Relaxed point defects in La2O2Se (P-3m1)

Each is one defect in a periodic cell, named by the atoms that it adds and removes. Nearby atoms may have rearranged, and its site needn't be the most stable one. Unless it was free, the lattice is the bulk crystal's, which may come from another functional.

O in place of one La atom (La19O21Se10, charge -2, atomic moments summing to 0.6 μB), loosely relaxed in r2SCAN:
50
Lattice="-6.1404 -3.5452 -7.1696 -10.234 3.5452 0 4.0936 7.0903 -7.1696" pbc="T T T"
Se -2.036 3.542 -14.301
La -4.082 2.321 -12.288
La -10.251 5.849 -12.269
La -6.141 5.846 -12.249
O -12.294 4.58 -11.661
O -8.2 4.658 -11.654
O -4.484 4.451 -11.558
O -9.874 7.972 -11.561
O -12.27 2.228 -9.907
O -4.034 2.245 -9.868
O -8.17 2.299 -9.885
O -10.289 5.763 -9.852
O -6.202 5.909 -9.845
O -2.059 5.911 -9.705
La -10.223 1.065 -9.308
La -6.098 1.142 -9.255
La -12.292 4.621 -9.264
La -8.198 4.673 -9.261
La -4.06 4.707 -9.323
La -0.061 4.702 -9.318
La -6.212 8.225 -9.221
Se -6.123 3.49 -7.259
Se -12.252 -0.075 -7.223
Se -4.139 -0.086 -7.161
Se -10.244 3.437 -7.206
Se -2.036 3.48 -7.206
Se -8.234 7.01 -7.18
Se -4.115 7.036 -7.174
Se 0.01 7.062 -7.198
Se -8.102 -0.059 -7.118
La -12.322 2.28 -5.097
La -3.998 2.344 -5.141
La -0.012 2.332 -5.112
La -8.263 2.355 -5.1
La -6.144 5.772 -5.117
La -2.007 5.879 -5.126
O -10.28 1.15 -4.492
O -1.989 1.14 -4.498
O -6.131 1.38 -4.468
O -8.278 4.705 -4.496
O -3.991 4.708 -4.518
O 0.002 4.674 -4.486
O -6.124 2.82 -4.023
O -8.349 2.257 -2.653
O -3.902 2.279 -2.669
O 0.036 2.333 -2.693
O -12.302 2.373 -2.678
La -6.143 1.108 -2.057
La -1.993 1.114 -2.052
La -8.195 4.617 -2.089

O in place of one La atom (La19O21Se10, charge -4, atomic moments summing to 0.6 μB), relaxed in r2SCAN:
50
Lattice="-6.1404 -3.5452 -7.1696 -10.234 3.5452 0 4.0936 7.0903 -7.1696" pbc="T T T"
La -4.062 2.302 -12.316
La -10.182 5.868 -12.288
La -6.049 5.941 -12.23
O -12.239 4.633 -11.69
O -8.192 4.638 -11.703
O -4.565 4.366 -11.598
O -9.774 7.963 -11.585
O -4.097 7.105 -10.473
O -4.006 2.189 -9.917
O -12.198 2.308 -9.907
O -8.132 2.291 -9.917
O -10.242 5.776 -9.865
O -6.405 5.904 -9.869
O -1.807 5.761 -9.717
La -3.991 4.945 -9.472
La -10.176 1.092 -9.308
La -6.058 1.187 -9.283
La -12.258 4.682 -9.274
La -8.193 4.661 -9.28
La 0.109 4.679 -9.302
La -6.001 8.199 -9.35
Se -12.216 -0.094 -7.287
Se -6.066 3.555 -7.286
Se -16.338 0.016 -7.155
Se -8.081 -0.043 -7.188
Se -4.074 0.002 -7.193
Se -10.191 3.456 -7.207
Se -1.986 3.524 -7.222
Se -8.132 7.039 -7.19
Se 0.028 7.1 -7.242
Se -4.078 7.065 -7.139
La -4.007 2.375 -5.16
La -1.97 5.906 -5.155
La -12.292 2.335 -5.138
La -8.156 2.26 -5.052
La 0.05 2.323 -5.142
La -6.096 5.848 -5.135
O -10.327 1.248 -4.582
O -1.948 1.173 -4.533
O -4.016 4.73 -4.533
O 0.026 4.672 -4.531
O -8.154 4.769 -4.53
O -6.05 1.79 -4.428
O -3.872 2.388 -2.752
O -12.222 2.427 -2.709
O 0.054 2.382 -2.735
O -8.299 2.595 -2.675
La -6.27 0.978 -2.299
La -1.988 1.148 -2.109
La -8.157 4.763 -2.087

Se in place of one La atom (La19O20Se11, charge +1), relaxed in r2SCAN:
50
Lattice="-6.1404 -3.5452 -7.1696 -10.234 3.5452 0 4.0936 7.0903 -7.1696" pbc="T T T"
La -4.138 2.36 -12.231
La -6.161 5.834 -12.212
La -10.164 5.919 -12.222
O -12.263 4.752 -11.668
O -4.352 4.553 -11.572
O -8.186 4.67 -11.607
O -9.948 8.131 -11.591
O -8.206 2.303 -9.851
O -12.31 2.385 -9.881
O -4.089 2.239 -9.827
O -10.247 5.849 -9.836
O -6.188 5.937 -9.824
O -2.052 5.905 -9.667
La -10.299 1.22 -9.302
La -6.153 1.218 -9.314
La -4.044 4.742 -9.271
La -12.228 4.751 -9.305
La -0.048 4.76 -9.282
La -6.146 8.206 -9.272
La -8.184 4.711 -9.2
Se -12.233 -0.004 -7.21
Se -10.252 3.493 -7.175
Se -6.14 3.533 -7.194
Se -2.078 3.475 -7.169
Se -8.203 7.126 -7.177
Se -4.121 7.148 -7.174
Se 0.033 7.101 -7.194
Se -6.125 -3.286 -6.986
Se -7.966 -0.131 -6.992
Se -4.286 -0.103 -6.996
Se -6.123 -1.16 -5.924
La -6.154 5.95 -5.164
La -12.224 2.298 -5.053
La -4.126 2.417 -5.058
La -0.025 2.353 -5.125
La -2.066 5.908 -5.129
La -8.158 2.393 -5.043
O -10.191 1.13 -4.469
O -2.051 1.17 -4.496
O -8.195 4.748 -4.486
O -0.042 4.712 -4.488
O -4.136 4.779 -4.489
O -6.139 1.456 -4.422
O -12.187 2.42 -2.651
O -3.998 2.431 -2.666
O 0.011 2.369 -2.662
O -8.272 2.42 -2.647
La -6.135 1.121 -2.099
La -2.062 1.166 -2.148
La -8.157 4.711 -2.143

Se in place of one La atom (La19O20Se11, charge -1), loosely relaxed in r2SCAN:
50
Lattice="-6.1404 -3.5452 -7.1696 -10.234 3.5452 0 4.0936 7.0903 -7.1696" pbc="T T T"
La -4.049 2.38 -12.295
La -10.231 5.925 -12.29
La -6.113 5.937 -12.243
O -8.178 4.706 -11.655
O -4.319 4.569 -11.58
O -12.284 4.683 -11.648
O -9.855 8.051 -11.548
O -2.111 5.99 -9.98
O -12.233 2.329 -9.886
O -4.075 2.338 -9.856
O -8.164 2.351 -9.88
O -10.239 5.849 -9.848
O -6.175 5.927 -9.841
La -10.206 1.181 -9.25
La -8.194 4.718 -9.252
La -4.154 4.697 -9.254
La 0.058 4.701 -9.317
La -6.099 1.166 -9.225
La -12.275 4.707 -9.23
La -6.129 8.305 -9.22
Se -12.239 0.003 -7.189
Se -4.063 0.011 -7.206
Se -10.198 3.547 -7.169
Se -6.138 3.531 -7.154
Se -2.026 3.575 -7.213
Se -8.185 7.075 -7.197
Se -4.073 7.069 -7.191
Se -0.004 7.091 -7.206
Se -8.143 -0.004 -7.145
La -4.021 2.341 -5.144
La -12.311 2.374 -5.117
La -8.234 2.36 -5.093
La 0.02 2.38 -5.107
La -6.122 5.894 -5.1
La -2.01 5.911 -5.114
Se -6.857 -0.581 -4.621
O -6.063 1.127 -4.487
O -10.255 1.247 -4.462
O -2.026 1.241 -4.466
O -8.191 4.731 -4.464
O -4.055 4.71 -4.49
O 0.023 4.72 -4.48
O -12.264 2.438 -2.672
O -8.131 2.374 -2.706
O -4.108 2.373 -2.712
O 0.024 2.373 -2.702
La -6.123 1.244 -1.987
La -2.01 1.182 -2.036
La -8.186 4.745 -2.027
Se -10.204 3.54 -0.028

Se in place of one La atom (La19O20Se11, charge -3), relaxed in r2SCAN:
50
Lattice="-6.1404 -3.5452 -7.1696 -10.234 3.5452 0 4.0936 7.0903 -7.1696" pbc="T T T"
Se -12.285 7.066 -14.316
La -4.108 2.297 -12.306
La -10.252 5.897 -12.31
La -6.145 5.91 -12.262
O -12.256 4.606 -11.671
O -8.249 4.725 -11.679
O -9.839 8.025 -11.577
O -5.229 4.026 -11.369
O -3.953 2.243 -9.851
O -12.196 2.287 -9.875
O -8.105 2.34 -9.87
O -10.244 5.842 -9.858
O -2.071 5.915 -9.856
O -6.242 6.017 -9.826
La -4.186 4.692 -9.379
La -10.152 1.143 -9.27
La -8.159 4.724 -9.288
La 0.038 4.7 -9.339
La -6.047 1.172 -9.246
La -12.23 4.672 -9.243
La -6.146 8.302 -9.232
Se -6.092 3.559 -7.273
Se -0.011 7.092 -7.304
Se -12.228 -0.036 -7.239
Se -4.035 0.02 -7.187
Se -10.166 3.507 -7.194
Se -2.007 3.583 -7.236
Se -8.188 7.05 -7.192
Se -4.052 7.05 -7.229
Se -8.075 -0.026 -7.069
La -12.28 2.349 -5.117
La 0.027 2.328 -5.113
La -8.15 2.369 -5.071
La -3.99 2.436 -5.134
La -6.08 5.828 -5.089
La -1.912 5.964 -5.114
Se -6.966 -0.724 -4.556
O -10.268 1.235 -4.48
O -1.964 1.181 -4.488
O 0.038 4.621 -4.496
O -8.193 4.773 -4.469
O -3.942 4.789 -4.506
O -6.039 2.392 -4.219
O -12.277 2.416 -2.679
O -3.856 2.399 -2.651
O 0.06 2.37 -2.678
O -8.283 2.4 -2.635
La -6.133 1.268 -2.198
La -1.965 1.163 -2.042
La -8.166 4.72 -2.043

Se in place of one La atom (La19O20Se11, charge -5), loosely relaxed in r2SCAN:
50
Lattice="-6.1404 -3.5452 -7.1696 -10.234 3.5452 0 4.0936 7.0903 -7.1696" pbc="T T T"
Se -2.048 3.543 -14.29
La -4.096 2.317 -12.288
La -10.245 5.897 -12.308
La -6.125 5.911 -12.293
O -12.244 4.597 -11.685
O -8.266 4.687 -11.73
O -9.811 7.987 -11.566
O -5.202 4.024 -11.297
O -8.116 2.355 -9.96
O -3.899 2.228 -9.854
O -12.221 2.287 -9.91
O -10.246 5.779 -9.865
O -6.399 6.056 -9.865
La -4.025 4.717 -9.362
O -1.777 5.758 -9.399
La -10.165 1.09 -9.331
La -6.067 1.189 -9.286
La -8.152 4.707 -9.328
La 0.098 4.673 -9.254
La -6.105 8.288 -9.31
La -12.222 4.64 -9.25
Se -8.179 0.095 -7.416
Se -12.244 -0.064 -7.282
Se -6.073 3.568 -7.304
Se -4.078 0.001 -7.18
Se -10.177 3.487 -7.228
Se -1.977 3.484 -7.171
Se -8.135 7.033 -7.152
Se -4.071 7.051 -7.223
Se 0.099 7.133 -7.221
La -4.007 2.389 -5.152
La -1.918 5.949 -5.157
La -12.307 2.341 -5.123
La -8.151 2.311 -5.138
La 0.048 2.307 -5.126
La -6.088 5.823 -5.118
O -10.337 1.293 -4.551
O -3.956 4.756 -4.552
O -1.946 1.174 -4.505
O 0.048 4.62 -4.521
O -8.166 4.765 -4.513
Se -7.545 -0.436 -4.27
O -6.047 2.302 -4.264
O -3.888 2.312 -2.719
O -12.234 2.439 -2.682
O 0.093 2.367 -2.719
O -8.322 2.472 -2.661
La -6.112 1.094 -2.222
La -1.951 1.186 -2.058
La -8.158 4.694 -2.075

Se in place of one La atom (La19O20Se11, charge -2, atomic moments summing to 0.7 μB), loosely relaxed in r2SCAN:
50
Lattice="-6.1404 -3.5452 -7.1696 -10.234 3.5452 0 4.0936 7.0903 -7.1696" pbc="T T T"
Se -12.266 7.086 -14.321
La -4.08 2.309 -12.315
La -10.241 5.904 -12.304
La -6.162 5.935 -12.248
O -12.27 4.642 -11.661
O -8.207 4.698 -11.661
O -9.835 8.023 -11.574
O -4.676 4.344 -11.521
O -2.091 5.937 -9.98
O -12.218 2.304 -9.879
O -8.136 2.337 -9.868
O -4.033 2.271 -9.85
O -10.251 5.843 -9.859
O -6.213 5.963 -9.833
La -10.183 1.172 -9.251
La -8.187 4.719 -9.257
La -4.156 4.702 -9.301
La 0.034 4.709 -9.342
La -6.066 1.166 -9.23
La -12.264 4.687 -9.234
La -6.147 8.3 -9.214
Se -0.027 7.082 -7.252
Se -12.234 -0.018 -7.222
Se -4.061 0.017 -7.174
Se -10.19 3.534 -7.177
Se -6.112 3.552 -7.218
Se -2.013 3.581 -7.234
Se -8.203 7.046 -7.197
Se -4.058 7.059 -7.216
Se -8.069 -0.047 -7.071
La -12.292 2.358 -5.12
La -8.18 2.372 -5.06
La -4.003 2.396 -5.121
La 0.024 2.356 -5.104
La -6.11 5.872 -5.102
La -1.99 5.924 -5.121
Se -6.904 -0.724 -4.756
O -10.265 1.232 -4.462
O -1.975 1.196 -4.468
O 0.018 4.687 -4.486
O -8.187 4.757 -4.452
O -4.021 4.757 -4.491
O -6.05 1.867 -4.325
O -12.275 2.422 -2.676
O 0.039 2.374 -2.686
O -8.24 2.398 -2.643
O -3.924 2.414 -2.641
La -6.124 1.259 -2.106
La -1.989 1.161 -2.032
La -8.184 4.74 -2.013

Se in place of one La atom (La19O20Se11, charge -4, atomic moments summing to 0.7 μB), relaxed in r2SCAN:
50
Lattice="-6.1404 -3.5452 -7.1696 -10.234 3.5452 0 4.0936 7.0903 -7.1696" pbc="T T T"
Se -2.049 3.536 -14.299
La -4.094 2.31 -12.292
La -10.244 5.901 -12.297
La -6.107 5.917 -12.27
O -12.248 4.602 -11.67
O -8.236 4.724 -11.694
O -9.825 8.011 -11.56
O -5.174 4.047 -11.337
O -12.22 2.289 -9.891
O -8.114 2.363 -9.919
O -10.241 5.811 -9.854
O -3.927 2.238 -9.847
O -6.261 6.035 -9.83
O -1.927 5.833 -9.516
La -4.089 4.73 -9.371
La -10.172 1.119 -9.31
La -6.056 1.19 -9.267
La -8.141 4.725 -9.305
La 0.04 4.702 -9.284
La -12.227 4.659 -9.24
La -6.145 8.306 -9.25
Se -12.233 -0.05 -7.255
Se -8.18 0.076 -7.292
Se -6.078 3.566 -7.285
Se -4.051 0.002 -7.186
Se -10.17 3.498 -7.208
Se -1.999 3.527 -7.183
Se -8.167 7.043 -7.17
Se -4.072 7.061 -7.214
Se 0.05 7.125 -7.246
La -12.292 2.342 -5.113
La -8.149 2.349 -5.095
La 0.028 2.321 -5.116
La -4.013 2.407 -5.136
La -6.091 5.821 -5.1
La -1.921 5.962 -5.135
Se -7.183 -0.584 -4.565
O -10.289 1.248 -4.503
O -1.96 1.174 -4.493
O 0.041 4.632 -4.504
O -8.192 4.767 -4.483
O -3.95 4.773 -4.529
O -6.057 2.424 -4.204
O -3.88 2.341 -2.686
O -12.26 2.431 -2.674
O 0.075 2.373 -2.696
O -8.308 2.407 -2.639
La -6.13 1.174 -2.21
La -8.165 4.696 -2.058
La -1.961 1.179 -2.048

La in place of one O atom (La21O19Se10, charge +1, atomic moments summing to 1 μB), relaxed in r2SCAN:
50
Lattice="-6.1404 -3.5452 -7.1696 -10.234 3.5452 0 4.0936 7.0903 -7.1696" pbc="T T T"
La -4.065 2.314 -12.29
La -10.242 5.909 -12.294
La -6.166 5.942 -12.299
O -4.128 4.694 -11.686
O 0.046 4.716 -11.696
O -12.276 4.718 -11.639
O -8.196 4.69 -11.643
O -4.153 2.286 -9.893
O -10.179 5.871 -9.902
O -6.222 5.9 -9.908
O -12.291 2.373 -9.848
O -8.177 2.357 -9.79
La -4.36 4.564 -9.373
La 0.277 4.6 -9.366
La -12.285 4.728 -9.268
La -6.075 8.279 -9.291
La -6.154 1.116 -9.193
La -10.243 1.217 -9.194
La -8.205 4.716 -9.212
La -2.046 5.913 -8.191
Se -12.292 0.036 -7.166
Se -8.194 -0.022 -7.165
Se -4.099 0.009 -7.16
Se -6.161 3.529 -7.156
Se -10.248 3.576 -7.18
Se -8.142 7.073 -7.166
Se -2.032 3.37 -7.111
Se -4.257 7.158 -7.107
Se 0.156 7.165 -7.102
La -12.263 2.399 -5.155
La -8.209 2.376 -5.163
La -6.145 -1.188 -5.117
La -4.092 2.366 -5.113
La 0.024 2.36 -5.082
La -6.155 5.878 -5.065
La -2.042 5.9 -4.918
O -10.212 1.184 -4.515
O -6.148 1.226 -4.525
O -2.046 1.188 -4.477
O -8.196 4.751 -4.473
O -0.023 4.705 -4.448
O -4.086 4.755 -4.44
O -12.175 2.34 -2.75
O -0.016 2.349 -2.685
O -8.193 2.459 -2.75
O -4.079 2.452 -2.725
La -6.141 1.486 -2.201
La -2.051 1.17 -2.103
La -8.217 4.771 -2.053
Se -10.237 3.543 -0.008

La in place of one O atom (La21O19Se10, charge +3), loosely relaxed in r2SCAN:
50
Lattice="-6.1404 -3.5452 -7.1696 -10.234 3.5452 0 4.0936 7.0903 -7.1696" pbc="T T T"
La -4.047 2.3 -12.292
La -10.25 5.906 -12.294
La -6.172 5.958 -12.297
O -12.268 4.698 -11.653
O -4.105 4.704 -11.668
O -0.007 4.727 -11.677
O -8.199 4.687 -11.624
O -12.29 2.337 -9.851
O -4.117 2.309 -9.892
O -10.195 5.9 -9.902
O -6.198 5.909 -9.907
O -8.164 2.364 -9.708
La -4.393 4.546 -9.398
La 0.293 4.585 -9.392
La -12.276 4.659 -9.287
La -6.125 8.324 -9.322
La -6.122 1.104 -9.163
La -10.245 1.208 -9.158
La -8.213 4.738 -9.177
La -2.06 5.919 -7.921
Se -12.311 0.006 -7.164
Se -8.196 -0.035 -7.172
Se -4.091 0.002 -7.168
Se -2.026 3.343 -7.196
Se -6.136 3.537 -7.159
Se -10.249 3.587 -7.177
Se -8.152 7.092 -7.178
Se -4.301 7.179 -7.191
Se 0.191 7.187 -7.179
La -6.156 -1.194 -5.185
La -12.273 2.419 -5.185
La -8.221 2.372 -5.189
La -4.084 2.368 -5.121
La 0.048 2.365 -5.088
La -6.152 5.86 -5.064
La -2.03 5.899 -4.766
O -10.236 1.186 -4.525
O -6.138 1.179 -4.517
O -2.042 1.22 -4.495
O -8.189 4.739 -4.488
O -4.059 4.749 -4.423
O -0.014 4.722 -4.431
O -12.23 2.368 -2.772
O -8.186 2.43 -2.768
O -4.108 2.423 -2.727
O 0.005 2.355 -2.696
La -6.153 1.507 -2.238
La -2.009 1.214 -2.131
La -8.222 4.76 -2.06
Se -10.238 3.544 -0.02

La in place of one O atom (La21O19Se10, charge +5), relaxed in r2SCAN:
50
Lattice="-6.1404 -3.5452 -7.1696 -10.234 3.5452 0 4.0936 7.0903 -7.1696" pbc="T T T"
La -4.042 2.314 -12.231
La -10.259 5.904 -12.21
La -6.183 5.93 -12.201
O -8.225 4.726 -11.69
O -12.254 4.749 -11.642
O -3.658 4.988 -11.306
O -0.426 4.975 -11.301
La -2.055 5.94 -10.045
O -4.184 2.327 -9.88
O -12.272 2.392 -9.87
O -8.166 2.351 -9.911
O -6.207 5.773 -9.841
O -10.139 5.903 -9.847
La -6.209 1.109 -9.318
La -10.214 1.303 -9.256
La -8.236 4.616 -9.237
La -12.259 4.751 -9.237
La -6.026 8.215 -9.218
La -4.558 4.404 -8.922
La 0.483 4.476 -8.929
Se -2.032 3.665 -7.357
Se -3.943 7.005 -7.353
Se -0.049 7.061 -7.296
Se -8.368 0.036 -7.206
Se -3.988 0.127 -7.219
Se -6.143 10.497 -7.229
Se -10.273 3.551 -7.103
Se -7.96 6.975 -7.067
Se -12.358 0.254 -6.962
Se -6.302 3.325 -6.998
La -6.146 -1.173 -5.915
La -2.026 5.901 -5.155
La 0.019 2.355 -5.118
La -6.098 5.854 -5.055
La -8.286 2.348 -5.023
La -4.087 2.364 -5.021
La -12.29 2.468 -5.006
O -8.208 4.732 -4.463
O -4.054 4.716 -4.516
O 0.037 4.708 -4.549
O -10.239 1.125 -4.415
O -2.094 1.232 -4.443
O -6.105 0.705 -4.132
O -12.199 2.317 -2.653
O -0.039 2.351 -2.677
O -8.141 2.455 -2.65
O -4.142 2.487 -2.657
La -2.079 1.179 -2.067
La -8.211 4.827 -2.109
La -6.123 1.764 -1.718

La in place of one O atom (La21O19Se10, charge -1), loosely relaxed in r2SCAN:
50
Lattice="-6.1404 -3.5452 -7.1696 -10.234 3.5452 0 4.0936 7.0903 -7.1696" pbc="T T T"
La -4.075 2.339 -12.281
La -10.249 5.911 -12.287
La -6.145 5.932 -12.292
O -8.191 4.69 -11.666
O -4.158 4.678 -11.706
O -10.128 8.231 -11.715
O -12.286 4.717 -11.639
O -4.182 2.25 -9.89
O -10.17 5.822 -9.9
O -6.26 5.903 -9.908
O -8.178 2.35 -9.836
O -12.292 2.384 -9.849
La -4.322 4.588 -9.335
La 0.252 4.606 -9.341
La -12.293 4.78 -9.264
La -6.038 8.254 -9.28
La -6.17 1.114 -9.213
La -10.237 1.226 -9.218
La -8.202 4.702 -9.241
La -2.037 5.907 -8.363
Se -6.14 -3.538 -7.164
Se -8.187 -0.014 -7.156
Se -12.281 0.056 -7.172
Se -6.177 3.523 -7.159
Se -10.242 3.57 -7.181
Se -8.139 7.063 -7.16
Se -4.111 0.007 -7.146
Se -2.047 3.38 -7.08
Se -4.234 7.15 -7.078
Se 0.142 7.16 -7.079
La -12.264 2.387 -5.128
La -8.202 2.368 -5.135
La -4.093 2.357 -5.101
La 0.009 2.358 -5.086
La -6.153 5.895 -5.069
La -6.147 -1.189 -5
La -2.046 5.904 -5.015
O -10.209 1.186 -4.515
O -2.036 1.178 -4.471
O -6.151 1.291 -4.537
O -0.031 4.691 -4.467
O -8.197 4.763 -4.469
O -4.104 4.762 -4.458
O -12.132 2.335 -2.734
O -0.026 2.347 -2.685
O -8.208 2.497 -2.735
O -4.044 2.486 -2.718
La -6.136 1.445 -2.162
La -2.085 1.138 -2.089
La -8.219 4.782 -2.051

La in place of one O atom (La21O19Se10, charge +2, atomic moments summing to 1.5 μB), relaxed in r2SCAN:
50
Lattice="-6.1404 -3.5452 -7.1696 -10.234 3.5452 0 4.0936 7.0903 -7.1696" pbc="T T T"
La -4.065 2.306 -12.295
La -10.243 5.91 -12.292
La -6.17 5.946 -12.296
O -8.199 4.687 -11.652
O -4.121 4.694 -11.659
O 0.021 4.73 -11.654
O -12.272 4.722 -11.645
O -4.162 2.277 -9.893
O -12.285 2.378 -9.85
O -10.177 5.865 -9.898
O -6.227 5.892 -9.904
O -8.171 2.354 -9.805
La -4.423 4.52 -9.357
La 0.346 4.556 -9.34
La -12.289 4.717 -9.27
La -6.063 8.284 -9.288
La -6.161 1.099 -9.2
La -10.235 1.233 -9.194
La -8.213 4.7 -9.214
La -2.053 5.903 -8.285
Se -8.191 -0.029 -7.158
Se -4.106 0.011 -7.151
Se -12.298 0.064 -7.157
Se -6.17 3.513 -7.152
Se -10.25 3.58 -7.175
Se -8.119 7.062 -7.17
Se -2.04 3.401 -7.136
Se -4.218 7.147 -7.127
Se 0.122 7.149 -7.132
La -8.214 2.377 -5.156
La -6.149 -1.188 -5.142
La -12.263 2.408 -5.15
La -4.088 2.369 -5.109
La 0.024 2.359 -5.09
La -6.148 5.878 -5.065
La -2.039 5.9 -4.924
O -10.207 1.181 -4.506
O -6.141 1.202 -4.481
O -2.056 1.192 -4.476
O -0.025 4.704 -4.463
O -8.194 4.757 -4.477
O -4.078 4.758 -4.449
O -12.168 2.336 -2.741
O -0.022 2.345 -2.691
O -8.188 2.473 -2.739
O -4.08 2.464 -2.716
La -6.137 1.566 -2.17
La -2.043 1.178 -2.101
La -8.219 4.791 -2.056
Se -0.005 0.006 -0.004

La in place of one O atom (La21O19Se10, charge +4, atomic moments summing to 0.6 μB), loosely relaxed in r2SCAN:
50
Lattice="-6.1404 -3.5452 -7.1696 -10.234 3.5452 0 4.0936 7.0903 -7.1696" pbc="T T T"
La -4.045 2.342 -12.237
La -10.243 5.902 -12.234
La -6.166 5.921 -12.197
O -8.22 4.706 -11.687
O -12.262 4.758 -11.655
O -3.745 5.002 -11.314
O -0.344 5.029 -11.309
O -8.177 2.342 -9.902
O -4.193 2.303 -9.885
O -12.268 2.401 -9.876
La -2.096 5.843 -9.896
O -10.132 5.881 -9.863
O -6.226 5.776 -9.821
La -6.212 1.103 -9.314
La -12.262 4.767 -9.251
La -10.225 1.287 -9.248
La -8.241 4.612 -9.24
La -6.035 8.224 -9.212
La 0.468 4.476 -8.969
La -4.567 4.394 -8.931
Se -3.935 7.017 -7.355
Se -2.038 3.637 -7.312
Se -0.065 7.065 -7.311
Se -8.345 0.025 -7.204
Se -3.991 0.122 -7.234
Se -6.135 10.539 -7.21
Se -10.276 3.553 -7.107
Se -7.979 6.985 -7.075
Se -12.345 0.216 -6.957
Se -6.297 3.329 -6.992
La -6.122 -1.113 -5.786
La -2.032 5.899 -5.153
La 0.023 2.359 -5.12
La -6.101 5.865 -5.059
La -8.304 2.348 -5.038
La -12.32 2.441 -5.005
La -4.058 2.362 -5.036
O -8.2 4.745 -4.465
O -4.063 4.724 -4.517
O 0.031 4.717 -4.548
O -10.235 1.117 -4.414
O -2.075 1.219 -4.449
O -6.093 0.695 -4.123
O -0.026 2.354 -2.69
O -8.192 2.474 -2.681
O -4.075 2.493 -2.69
O -12.183 2.318 -2.644
La -2.062 1.176 -2.066
La -8.203 4.826 -2.096
La -6.125 1.781 -1.842

La in place of one Se atom (La21O20Se9, charge +1, atomic moments summing to 1 μB), loosely relaxed in r2SCAN:
50
Lattice="-6.1404 -3.5452 -7.1696 -10.234 3.5452 0 4.0936 7.0903 -7.1696" pbc="T T T"
La -6.127 5.886 -12.334
La -4.307 2.441 -12.093
La -10.02 5.997 -12.088
O -12.269 4.699 -11.713
O -8.132 4.694 -11.58
O -4.154 4.804 -11.584
O 0.077 4.828 -11.596
O -12.29 2.38 -9.869
O -6.144 5.918 -9.902
O -8.224 2.364 -9.825
O -4.139 2.369 -9.796
O -10.175 5.933 -9.789
O -2.041 5.921 -9.847
La -6.129 8.216 -9.543
La -12.284 4.75 -9.251
La -6.189 1.149 -9.171
La -10.249 1.176 -9.222
La -8.148 4.705 -9.182
La -4.085 4.767 -9.205
La 0.017 4.781 -9.212
Se -8.174 -0.06 -7.178
Se -12.342 0.007 -7.192
Se -4.109 -0.029 -7.193
Se -10.231 3.577 -7.191
Se -6.113 3.562 -7.172
Se -2.043 3.57 -7.173
Se 0.009 7.094 -7.166
Se -8.176 7.172 -7.157
Se -4.1 7.172 -7.171
La -6.144 9.274 -6.75
La -12.29 2.422 -5.167
La -8.14 2.361 -5.179
La -6.13 -1.248 -5.06
La -4.089 2.353 -5.112
La -0.009 2.377 -5.101
La -6.143 5.865 -5.069
La -2.093 5.904 -5.062
O -10.23 1.159 -4.63
O -6.124 1.185 -4.499
O -2.041 1.21 -4.502
O -8.189 4.73 -4.502
O -4.111 4.719 -4.46
O -0.092 4.721 -4.4
O -8.178 2.353 -2.796
O 0.002 2.346 -2.702
O -12.226 2.388 -2.743
O -4.084 2.354 -2.704
La -6.134 1.201 -2.115
La -2.04 1.181 -2.114
La -8.2 4.722 -2.122

La in place of one Se atom (La21O20Se9, charge +3, atomic moments summing to 0.9 μB), loosely relaxed in r2SCAN:
50
Lattice="-6.1404 -3.5452 -7.1696 -10.234 3.5452 0 4.0936 7.0903 -7.1696" pbc="T T T"
La -6.091 5.825 -12.379
La -4.331 2.391 -12.069
O -12.236 4.994 -11.9
La -9.91 5.969 -11.937
O -4.079 4.702 -11.633
O 0.016 4.754 -11.573
O -8.089 4.658 -11.547
O -12.309 2.501 -9.911
O -6.109 5.848 -9.939
O -8.229 2.331 -9.803
O -4.114 2.339 -9.797
O -2.052 5.942 -9.843
O -10.132 5.914 -9.711
La -6.209 8.136 -9.645
La -6.197 1.131 -9.152
La -10.263 1.18 -9.213
La -4.07 4.742 -9.212
La -12.283 4.771 -9.161
La 0 4.807 -9.18
La -8.103 4.646 -9.126
Se -8.183 -0.06 -7.174
Se -12.492 -0.017 -7.181
Se -4.131 -0.017 -7.177
Se -10.242 3.563 -7.168
Se -2.043 3.569 -7.153
Se -4.05 7.101 -7.153
Se 0.043 7.079 -7.17
Se -8.068 7.263 -7.168
Se -6.104 3.555 -7.143
La -5.852 9.296 -6.909
La -12.34 2.427 -5.186
La -8.176 2.375 -5.166
La -4.112 2.37 -5.093
La -0.024 2.361 -5.12
La -6.122 5.892 -5.1
La -6.13 -1.175 -5.047
La -2.087 5.871 -5.044
O -10.279 1.104 -4.687
O -6.192 1.201 -4.464
O -2.056 1.219 -4.513
O -8.156 4.747 -4.526
O -4.138 4.737 -4.44
O -0.069 4.716 -4.402
O -12.272 2.379 -2.781
O -0.007 2.344 -2.724
O -8.346 2.38 -2.678
O -4.121 2.365 -2.688
La -8.204 4.803 -2.174
La -6.168 1.208 -2.086
La -2.063 1.188 -2.14

La in place of one Se atom (La21O20Se9, charge +5), loosely relaxed in r2SCAN:
50
Lattice="-6.1404 -3.5452 -7.1696 -10.234 3.5452 0 4.0936 7.0903 -7.1696" pbc="T T T"
O -1.968 3.238 -12.817
La -6.155 5.743 -12.385
La -4.25 2.415 -12.151
La -10.005 6.031 -11.977
O -8.193 4.625 -11.564
O -4.163 4.688 -11.565
O 0.199 4.793 -11.367
O -12.227 2.674 -10.114
O -6.18 5.613 -9.889
O -8.235 2.241 -9.807
O -3.967 2.235 -9.847
O -10.287 5.839 -9.716
O -2.079 5.848 -9.728
La -6.225 7.788 -9.525
La -6.161 1.046 -9.172
La -10.242 1.143 -9.239
La -4.084 4.598 -9.173
La -8.203 4.532 -9.146
La 0.007 4.726 -9.037
La -12.265 4.747 -8.888
Se -12.538 0.046 -7.199
Se -6.143 3.387 -7.178
Se 0.018 7.049 -7.167
Se -8.148 -0.164 -7.148
Se -4.176 -0.215 -7.102
Se -10.231 3.459 -7.092
Se -2.069 3.551 -7.063
Se -8.051 7.227 -7.079
Se -4.267 7.367 -7.072
La -6.067 5.688 -5.301
La -8.218 2.252 -5.104
La -4.182 2.273 -5.092
La -0.008 2.33 -5.095
La -12.242 2.391 -5.044
La -2.084 5.844 -5.034
La -6.151 -1.316 -4.901
O -10.283 0.964 -4.591
O -8.082 4.667 -4.594
O -2.109 1.19 -4.482
O -4.13 4.634 -4.475
O -6.278 1.113 -4.353
O -0.048 4.65 -4.385
O 0.064 2.179 -2.653
O -4.204 2.34 -2.68
O -8.469 2.442 -2.518
O -11.895 2.49 -2.439
La -7.943 4.961 -2.344
La -2.192 1.259 -2.161
La -6.221 1.159 -2.004
La -9.802 3.012 -0.554
